Relaxed structures from a DFT study of the etch step *ZrF5 + *O + HF(g) + H2O(g) → *ZrF5-F + *O-H + H2O(g) (HF splitting its H-F bond over ZrF5 and O, with H2O as the proton's relay) on fluorinated monoclinic ZrO2(-111), with 18.0 F per nm²

They can include metastable forms and reference structures, such as a clean host or a free molecule. Learned potentials proposed many of the starting structures, and made any amorphous part.

A slab (F49HO48Zr36), relaxed in r2SCAN+rVV10 with the first 48 atoms held:
134
Lattice="11.9703 0 0 -4.9808 11.1149 0 0 0 27.5" pbc="T T F"
F 9.416 1.998 6.005
F 3.769 5.708 6.004
F -1.879 9.416 6
F 6.556 1.361 6.582
F 0.907 5.067 6.582
F 7.224 8.771 6.582
F 2.499 2.951 6.812
F 8.819 6.657 6.812
F 3.168 10.36 6.813
F -0.054 2.424 6.918
F 6.268 6.127 6.92
F 0.618 9.832 6.919
F 1.662 0.015 7.116
F 7.983 3.722 7.116
F 2.332 7.427 7.116
F 10.669 0.321 7.457
F 5.018 4.027 7.456
F -0.633 7.733 7.457
Zr 9.733 2.516 7.792
Zr 4.082 6.221 7.793
Zr -1.568 9.925 7.79
O 4.276 0.652 7.855
O -1.375 4.358 7.854
O 4.945 8.062 7.856
Zr 6.382 0.217 8.083
Zr 0.73 3.923 8.081
Zr 7.05 7.628 8.082
Zr 3.832 2.529 8.253
Zr -1.818 6.235 8.253
Zr 4.502 9.94 8.254
F 8.421 0.907 8.529
F 2.77 4.612 8.528
F -2.88 8.319 8.529
Zr 0.496 0.382 8.725
Zr 6.815 4.087 8.724
Zr 1.165 7.793 8.724
F 1.828 2.098 8.913
F 8.149 5.802 8.914
F 2.499 9.507 8.915
O 5.924 2.207 8.965
O 0.273 5.912 8.964
O 6.593 9.617 8.966
O -0.662 2.122 9.224
O 5.658 5.827 9.225
O 0.008 9.533 9.225
O 8.57 3.279 9.473
O 2.92 6.984 9.473
O -2.73 10.69 9.473
O 3.839 2.982 10.211
O -1.811 6.633 10.196
O 4.521 10.383 10.194
O 6.632 0.278 10.509
O 0.998 3.901 10.517
O 7.349 7.626 10.515
O 0.224 0.273 10.842
O 6.548 4 10.844
O 0.896 7.717 10.824
Zr 5.52 2.043 11.15
Zr -0.055 5.717 11.106
Zr 6.212 9.415 11.13
O 4.934 7.859 11.242
O 4.228 0.468 11.311
Zr -0.283 2.348 11.346
Zr 0.372 9.782 11.313
O -1.372 4.16 11.39
Zr 6.053 6.057 11.356
O 9.717 1.736 11.548
Zr 8.617 3.54 11.549
Zr 2.968 7.254 11.548
O -1.61 9.137 11.525
Zr -2.701 10.929 11.523
O 4.109 5.443 11.576
Zr 8.417 0.189 11.728
Zr -2.877 7.545 11.744
Zr 2.767 3.897 11.79
O 2.413 9.379 11.985
O 1.744 1.875 12.087
O 8.149 5.558 12.109
O 1.716 5.678 12.242
O 7.297 1.99 12.374
O -3.997 9.312 12.4
O -1.092 6.736 12.62
O 4.375 2.901 12.738
O 5.148 10.341 12.671
O 6.201 6.472 13.401
O 0.377 10.005 13.393
O -0.329 2.466 13.48
O 3.497 7.79 13.58
O -2.341 11.068 13.639
O 9.014 3.643 13.722
O 8.089 0.089 13.903
F 6.384 3.888 13.887
O -3.148 7.328 13.945
O 2.228 3.619 13.992
F 1.002 7.466 14.023
F -0.049 5.059 14.109
Zr 2.179 9.282 14.097
F -4.834 11.081 14.111
Zr 1.491 1.665 14.184
Zr 7.85 5.465 14.251
F 5.568 1.271 14.351
O 3.962 5.358 14.519
F 6.187 8.825 14.516
Zr -1.039 7.089 14.552
Zr 7.505 2.13 14.731
Zr 4.37 3.448 14.699
Zr -3.599 9.321 14.667
Zr 5.082 10.744 14.661
Zr 4.878 7.12 14.997
Zr -1.199 3.457 15.123
O -1.538 8.93 15.059
Zr -0.721 10.798 15.117
Zr 1.876 5.362 15.209
O 9.624 1.616 15.326
F 3.309 1.744 15.35
F -2.149 5.509 15.403
F 3.829 9.356 15.51
F 6.546 5.88 15.742
F 0.281 1.94 15.789
F 7.993 3.826 15.828
F 1.051 9.666 15.754
F -2.99 10.854 15.92
F 2.783 6.978 15.989
F 5.73 2.974 16.056
F 0.226 6.612 16.091
F 0.556 4.227 16.225
F 8.004 8.332 16.25
F 7.405 1.022 16.289
H 9.63 1.568 16.305
F 3.032 4.132 16.378
F 5.996 10.659 16.353
F 5.138 7.594 16.815
F 4.494 0.126 16.934
F 10.304 3.302 16.973
